Relaxed structures: C2/m CuNbO3(110) on R-3m CuRhO2(10-14)

1 cell of CuNbO3(110) on 2 of CuRhO2(10-14), with [1-10] along [1-210]; the film is strained by +0.8% and −3.5% in the plane and +1.8% along its normal. The learned potential PET-MAD placed the film on the substrate, for up to three pairs of terminations. DFT then relaxed up to 6 Å on each side of the interface, with the rest of the substrate held and the rest of the film rigid, and the same atoms of each slab alone.

The interface (36 Cu, 16 Nb, 88 O and 20 Rh atoms), relaxed in r2SCAN+rVV10:
160
Lattice="6.1438 0 0 0 6.7063 0 0 0 61.44" pbc="T T F"
O 3.069 3.309 6.853
O 6.141 3.309 6.853
Rh 1.532 3.411 7.945
Rh 4.604 3.411 7.945
Cu 1.534 1.103 8.539
Cu 4.606 1.103 8.539
O 1.535 6.052 8.971
O 4.607 6.052 8.971
O 3.069 3.777 9.281
O 6.141 3.777 9.281
Rh 3.071 5.554 10.152
Rh 6.143 5.554 10.152
Cu 3.068 2.244 10.287
Cu 6.14 2.244 10.287
O -0.001 0.627 11.178
O 3.071 0.627 11.178
O 1.536 5.114 11.474
O 4.607 5.114 11.474
Rh 1.536 0.21 12.438
Rh 4.608 0.21 12.438
Cu 1.536 3.563 12.438
Cu 4.608 3.563 12.438
O 1.536 2.011 13.405
O 4.608 2.011 13.405
O 0 6.521 13.729
O 3.072 6.521 13.729
Rh 0 1.617 14.696
Rh 3.072 1.617 14.696
Cu 0 4.97 14.696
Cu 3.072 4.97 14.696
O 0 3.418 15.663
O 3.072 3.418 15.663
O 1.536 1.222 15.987
O 4.608 1.222 15.987
Rh 1.536 3.024 16.954
Rh 4.608 3.024 16.954
Cu 1.536 6.377 16.954
Cu 4.608 6.377 16.954
O 1.536 4.825 17.921
O 4.608 4.825 17.921
O 0 2.629 18.244
O 3.072 2.629 18.244
Cu 0 1.078 19.211
Cu 3.072 1.078 19.211
Rh 0 4.431 19.211
Rh 3.072 4.431 19.211
O 0 6.233 20.178
O 3.072 6.233 20.178
O 1.536 4.036 20.502
O 4.608 4.036 20.502
Cu 1.536 2.485 21.469
Cu 4.608 2.485 21.469
Rh 1.536 5.838 21.469
Rh 4.608 5.838 21.469
O 1.536 0.933 22.436
O 4.608 0.933 22.436
O 0 5.444 22.76
O 3.072 5.444 22.76
Rh 0 0.54 23.719
Rh 3.074 0.536 23.716
Cu 3.101 3.897 23.742
Cu 6.117 3.896 23.725
O 3.089 2.328 24.69
O 6.132 2.347 24.686
O 1.538 0.149 25.002
O 4.611 0.123 24.994
Cu 4.558 5.244 25.87
Cu 1.585 5.31 25.95
Rh 1.544 1.943 25.966
Rh 4.604 1.911 25.981
O 4.559 3.744 26.875
O 1.555 3.768 26.891
O 3.057 1.451 27.271
O 0.032 1.578 27.255
Rh 6.129 3.389 28.136
Rh 3.034 3.324 28.206
Cu 2.762 6.566 28.294
Cu 0.247 0.383 28.697
O 1.487 2.778 29.256
O 4.626 2.778 29.291
O 2.648 5.014 29.335
O 5.706 0.299 30.443
Nb 2.102 3.711 30.926
O 2.953 1.846 30.993
Nb 4.946 1.955 31.037
Cu 4.829 5.534 31.066
O 0.334 2.988 31.351
Cu 2.272 0.236 31.475
O 4.007 3.99 31.648
O 1.512 5.336 31.933
O 4.726 1.771 33.012
O 2.158 3.229 33.189
Cu 3.99 0.174 33.533
Cu 1.447 1.635 33.724
O 5.765 4.295 33.735
Nb 4.062 3.504 33.779
Nb 1.292 5.15 34.003
O 3.302 5.316 34.19
O 0.732 0.117 34.346
O 3.959 2.77 35.459
O 1.338 4.347 35.843
O 4.61 0.217 36.753
O 2.038 1.764 37.148
Nb 4.032 1.86 37.213
O 5.701 2.798 37.522
Nb 1.234 3.607 37.539
Cu 3.896 5.434 37.45
Cu 1.406 0.179 37.863
O 3.208 3.859 38.047
O 0.697 5.283 38.455
O 3.914 1.675 39.254
O 1.399 3.1 39.66
Cu 3.201 0.069 39.836
Cu 0.717 1.52 40.245
Nb 3.368 3.352 40.172
O 5.045 4.165 40.18
Nb 0.569 5.095 40.5
O 2.568 5.194 40.558
O 0.001 0.037 40.951
O 3.27 2.619 41.869
O 0.649 4.197 42.252
O 3.921 0.067 43.162
O 1.348 1.614 43.557
Nb 3.343 1.71 43.622
O 5.012 2.647 43.932
Nb 0.545 3.456 43.949
Cu 3.207 5.283 43.86
Cu 0.717 0.029 44.272
O 2.518 3.709 44.456
O 0.008 5.132 44.864
O 3.225 1.524 45.663
O 0.71 2.949 46.07
Cu 2.512 6.625 46.246
Nb 2.679 3.202 46.581
O 4.355 4.015 46.59
Cu 0.028 1.369 46.654
Nb 6.023 4.945 46.91
O 1.879 5.044 46.968
O 5.455 6.593 47.361
O 2.58 2.469 48.278
O 6.104 4.046 48.662
O 3.254 6.672 49.647
O 0.634 1.453 49.876
Nb 2.669 1.608 50.088
Nb 6.06 3.222 50.311
Cu 2.498 5.178 50.3
O 4.311 2.508 50.377
Cu 6.065 6.597 50.552
O 1.793 3.601 50.856
O 5.271 5.015 51.104
O 2.384 1.38 52.092
O 6.063 2.831 52.421
Cu 1.668 6.469 52.726
Cu 5.295 1.247 52.964
Nb 5.174 4.87 52.998
Nb 1.864 3.013 53.188
O 3.672 3.785 53.401
O 0.937 4.896 53.488
O 4.545 6.448 53.618
O 1.562 2.253 54.686

The strained slab of C2/m CuNbO3(110) alone (16 Cu, 16 Nb and 48 O atoms), relaxed in r2SCAN+rVV10:
80
Lattice="6.1438 0 0 0 6.7063 0 0 0 38.4" pbc="T T F"
O 2.377 4.532 6.57
O 5.546 0.37 7.69
O 2.976 1.898 7.793
O 0.248 3.034 7.872
Nb 2.054 3.779 8.066
Nb 4.888 1.949 8.26
Cu 4.736 5.596 8.324
Cu 2.3 0.324 8.561
O 4.014 3.978 8.829
O 1.558 5.42 9.161
O 4.801 1.796 10.157
O 2.141 3.2 10.406
Cu 3.987 0.215 10.684
Nb 4.022 3.583 10.948
O 5.772 4.301 10.863
Cu 1.463 1.616 10.965
Nb 1.266 5.191 11.166
O 3.305 5.354 11.375
O 0.683 0.13 11.601
O 3.982 2.766 12.599
O 1.362 4.343 12.982
O 4.634 0.213 13.893
O 2.061 1.76 14.288
Nb 4.055 1.856 14.353
Cu 3.919 5.43 14.59
O 5.725 2.793 14.662
Nb 1.258 3.603 14.679
Cu 1.43 0.175 15.002
O 3.231 3.855 15.186
O 0.721 5.278 15.595
O 3.938 1.67 16.393
O 1.422 3.096 16.8
Cu 3.225 0.065 16.976
Nb 3.392 3.348 17.311
O 5.068 4.161 17.32
Cu 0.741 1.516 17.384
Nb 0.592 5.091 17.64
O 2.591 5.19 17.698
O 0.024 0.033 18.091
O 3.293 2.615 19.008
O 0.672 4.192 19.392
O 3.944 0.063 20.302
O 1.372 1.61 20.697
Nb 3.366 1.706 20.762
Cu 3.23 5.279 21
O 5.035 2.643 21.072
Nb 0.568 3.452 21.088
Cu 0.74 0.025 21.412
O 2.542 3.705 21.596
O 0.032 5.128 22.004
O 3.249 1.52 22.803
O 0.733 2.945 23.21
Cu 2.536 6.621 23.386
Nb 2.702 3.198 23.721
O 4.379 4.011 23.73
Cu 0.051 1.365 23.794
Nb 6.047 4.941 24.049
O 1.902 5.04 24.107
O 5.479 6.589 24.501
O 2.604 2.465 25.418
O 6.127 4.042 25.802
O 3.278 6.668 26.787
O 0.658 1.449 27.016
Nb 2.692 1.604 27.227
Cu 2.521 5.174 27.439
O 4.335 2.504 27.517
Nb 6.083 3.217 27.451
Cu 6.089 6.593 27.692
O 1.816 3.597 27.996
O 5.295 5.011 28.244
O 2.408 1.375 29.232
O 6.086 2.826 29.561
Cu 1.692 6.465 29.866
Cu 5.319 1.243 30.103
Nb 5.197 4.866 30.138
Nb 1.888 3.009 30.328
O 3.696 3.781 30.54
O 0.961 4.891 30.628
O 4.569 6.443 30.758
O 1.585 2.249 31.826

The interface (36 Cu, 16 Nb, 88 O and 20 Rh atoms), relaxed in r2SCAN+rVV10:
160
Lattice="6.1438 0 0 0 6.7063 0 0 0 61.44" pbc="T T F"
O 3.069 3.309 6.635
O 6.141 3.309 6.635
Rh 1.532 3.411 7.727
Rh 4.604 3.411 7.727
Cu 1.534 1.103 8.321
Cu 4.606 1.103 8.321
O 1.535 6.052 8.753
O 4.607 6.052 8.753
O 3.069 3.777 9.063
O 6.141 3.777 9.063
Rh 3.071 5.554 9.934
Rh 6.143 5.554 9.934
Cu 3.068 2.244 10.069
Cu 6.14 2.244 10.069
O -0.001 0.627 10.96
O 3.071 0.627 10.96
O 1.536 5.114 11.256
O 4.607 5.114 11.256
Rh 1.536 0.21 12.22
Rh 4.608 0.21 12.22
Cu 1.536 3.563 12.22
Cu 4.608 3.563 12.22
O 1.536 2.011 13.187
O 4.608 2.011 13.187
O 0 6.521 13.511
O 3.072 6.521 13.511
Rh 0 1.617 14.478
Rh 3.072 1.617 14.478
Cu 0 4.97 14.478
Cu 3.072 4.97 14.478
O 0 3.418 15.445
O 3.072 3.418 15.445
O 1.536 1.222 15.769
O 4.608 1.222 15.769
Rh 1.536 3.024 16.736
Rh 4.608 3.024 16.736
Cu 1.536 6.377 16.736
Cu 4.608 6.377 16.736
O 1.536 4.825 17.703
O 4.608 4.825 17.703
O 0 2.629 18.026
O 3.072 2.629 18.026
Cu 0 1.078 18.993
Cu 3.072 1.078 18.993
Rh 0 4.431 18.993
Rh 3.072 4.431 18.993
O 0 6.233 19.96
O 3.072 6.233 19.96
O 1.536 4.036 20.284
O 4.608 4.036 20.284
Cu 1.536 2.485 21.251
Cu 4.608 2.485 21.251
Rh 1.536 5.838 21.251
Rh 4.608 5.838 21.251
O 1.536 0.933 22.218
O 4.608 0.933 22.218
O 0 5.444 22.542
O 3.072 5.444 22.542
Rh 0 0.545 23.505
Rh 3.071 0.544 23.502
Cu 0.019 3.894 23.499
Cu 3.05 3.902 23.52
O 3.059 2.342 24.474
O 0.006 2.351 24.469
O 1.537 0.145 24.788
O 4.606 0.174 24.798
Cu 1.589 5.279 25.692
Cu 4.544 5.337 25.746
Rh 1.535 1.944 25.764
Rh 4.6 1.978 25.759
O 1.554 3.755 26.669
O 4.568 3.801 26.698
O 3.082 1.554 27.038
O 6.123 1.612 27.082
Rh 0.003 3.448 27.955
Rh 3.042 3.381 28.007
Cu 3.112 6.657 27.964
Cu 5.83 0.317 28.382
O 3.025 5.131 29.073
O 1.498 2.851 29.158
O 4.638 3.015 29.167
O 5.234 6.209 29.916
Cu 1.868 6.215 30.092
Cu 4.287 1.118 30.328
Nb 4.562 4.531 30.58
Nb 1.57 2.507 31.106
O 0.054 3.886 31.077
O 1.115 0.764 31.209
O 3.437 2.651 31.174
O 3.78 5.121 32.201
O 1.45 3.031 32.985
O 4.576 0.625 33.862
Nb 3.913 5.675 34.099
O 1.907 5.807 34.131
O 5.555 4.68 34.296
Cu 3.858 2.136 34.503
Nb 1.131 3.983 34.53
Cu 1.288 0.681 34.849
O 3.143 3.739 35.012
O 0.593 2.301 35.415
O 3.81 5.909 36.213
O 1.295 4.484 36.62
Cu 3.097 0.808 36.796
O 4.941 3.418 37.14
Nb 3.264 4.231 37.131
Cu 0.613 6.064 37.204
O 2.464 2.389 37.518
Nb 0.464 2.488 37.46
O 6.04 0.84 37.911
O 3.165 4.964 38.828
O 0.545 3.387 39.212
O 3.817 0.81 40.122
O 1.244 5.97 40.517
Nb 3.238 5.874 40.582
Cu 3.102 2.3 40.82
Nb 0.44 4.127 40.908
O 4.908 4.936 40.892
Cu 0.613 0.849 41.232
O 2.414 3.875 41.416
O 6.048 2.451 41.824
O 3.121 6.059 42.623
O 0.605 4.634 43.03
Cu 2.408 0.958 43.206
O 4.251 3.569 43.55
Nb 2.575 4.382 43.541
Cu 6.068 6.214 43.614
O 1.774 2.54 43.927
Nb 5.919 2.639 43.869
O 5.351 0.991 44.321
O 2.476 5.115 45.238
O 5.999 3.537 45.622
O 3.127 0.961 46.532
O 0.555 6.12 46.927
Nb 2.549 6.024 46.992
Cu 2.413 2.451 47.229
Nb 5.895 4.278 47.318
O 4.218 5.087 47.301
Cu 6.067 0.999 47.642
O 1.725 4.025 47.825
O 5.358 2.602 48.234
O 2.432 6.21 49.032
O 6.059 4.79 49.457
Cu 1.723 1.119 49.614
O 3.551 3.727 49.944
Nb 1.891 4.535 49.925
Cu 5.344 6.378 49.997
O 1.077 2.7 50.346
Nb 5.225 2.776 50.28
O 4.583 1.144 50.691
O 1.866 5.308 51.659
O 5.214 3.623 52.046
Nb 1.837 5.656 53.521
O 2.303 0.664 53.826
Nb 5.182 4.058 53.844
O 6.03 6.011 53.804
O 3.513 4.945 54.135
Cu 1.676 2.303 54.166
Cu 5.378 0.955 54.251
O 0.993 3.972 54.344
O 4.755 2.566 54.782

The strained slab of C2/m CuNbO3(110) alone (16 Cu, 16 Nb and 48 O atoms), relaxed in r2SCAN+rVV10:
80
Lattice="6.1438 0 0 0 6.7063 0 0 0 38.4" pbc="T T F"
O 4.381 5.941 6.638
Cu 3.744 0.85 7.126
O 1.989 4.572 7.08
O 5.594 3.521 7.239
Cu 1.325 6.214 7.395
O 3.065 2.505 7.477
Nb 3.937 4.443 7.545
O 0.725 1.128 7.775
Nb 1.13 2.875 7.88
O 3.932 4.86 9.375
O 1.157 3.273 9.747
O 4.562 0.656 10.735
Nb 3.932 5.72 11.114
O 1.929 5.83 11.095
Cu 3.795 2.127 11.422
Nb 1.121 3.994 11.485
O 5.597 4.795 11.499
Cu 1.304 0.711 11.81
O 3.097 3.72 11.964
O 0.58 2.317 12.384
O 3.797 5.925 13.183
O 1.281 4.499 13.59
Cu 3.084 0.823 13.765
O 4.927 3.434 14.11
Nb 3.25 4.247 14.101
Cu 0.6 6.08 14.174
Nb 0.451 2.504 14.429
O 2.45 2.405 14.487
O 6.027 0.856 14.88
O 3.152 4.98 15.798
O 0.531 3.403 16.181
O 3.803 0.826 17.091
O 1.231 5.985 17.487
Nb 3.225 5.89 17.552
Cu 3.089 2.316 17.789
Nb 0.427 4.143 17.878
O 4.894 4.952 17.861
Cu 0.599 0.864 18.201
O 2.401 3.89 18.385
O 6.034 2.467 18.794
O 3.108 6.075 19.592
O 0.592 4.65 19.999
Cu 2.394 0.974 20.175
O 4.238 3.584 20.519
Nb 2.561 4.397 20.51
Cu 6.054 6.23 20.583
Nb 5.905 2.655 20.839
O 1.761 2.555 20.897
O 5.338 1.007 21.29
O 2.463 5.131 22.207
O 5.986 3.553 22.591
O 3.114 0.977 23.501
O 0.541 6.136 23.896
Nb 2.536 6.04 23.961
Cu 2.4 2.467 24.199
Nb 5.882 4.293 24.287
O 4.205 5.103 24.271
Cu 6.054 1.015 24.611
O 1.712 4.041 24.795
O 5.345 2.618 25.203
O 2.418 6.226 26.002
O 6.046 4.805 26.426
Cu 1.709 1.134 26.583
O 3.538 3.743 26.913
Nb 1.877 4.551 26.894
Cu 5.331 6.394 26.966
Nb 5.211 2.792 27.249
O 1.064 2.715 27.315
O 4.569 1.159 27.66
O 1.852 5.324 28.629
O 5.201 3.639 29.015
Nb 1.824 5.672 30.49
O 2.29 0.679 30.795
Nb 5.169 4.074 30.813
O 6.017 6.027 30.773
Cu 1.663 2.319 31.136
O 3.499 4.961 31.105
Cu 5.365 0.971 31.221
O 0.98 3.988 31.313
O 4.741 2.581 31.751
